Relaxed crystal structures

PtGeSe (Pca21), relaxed in rev-vdW-DF2:
{"group": "Pca2_1", "cell": {"a": 6.078, "b": 6.126, "c": 6.052}, "sites": [["Pt", "4a", -0.0092, 0.2595, 0], ["Ge", "4a", 0.1187, 0.6247, 0.1222], ["Se", "4a", 0.1176, 0.1361, 0.3877]]}
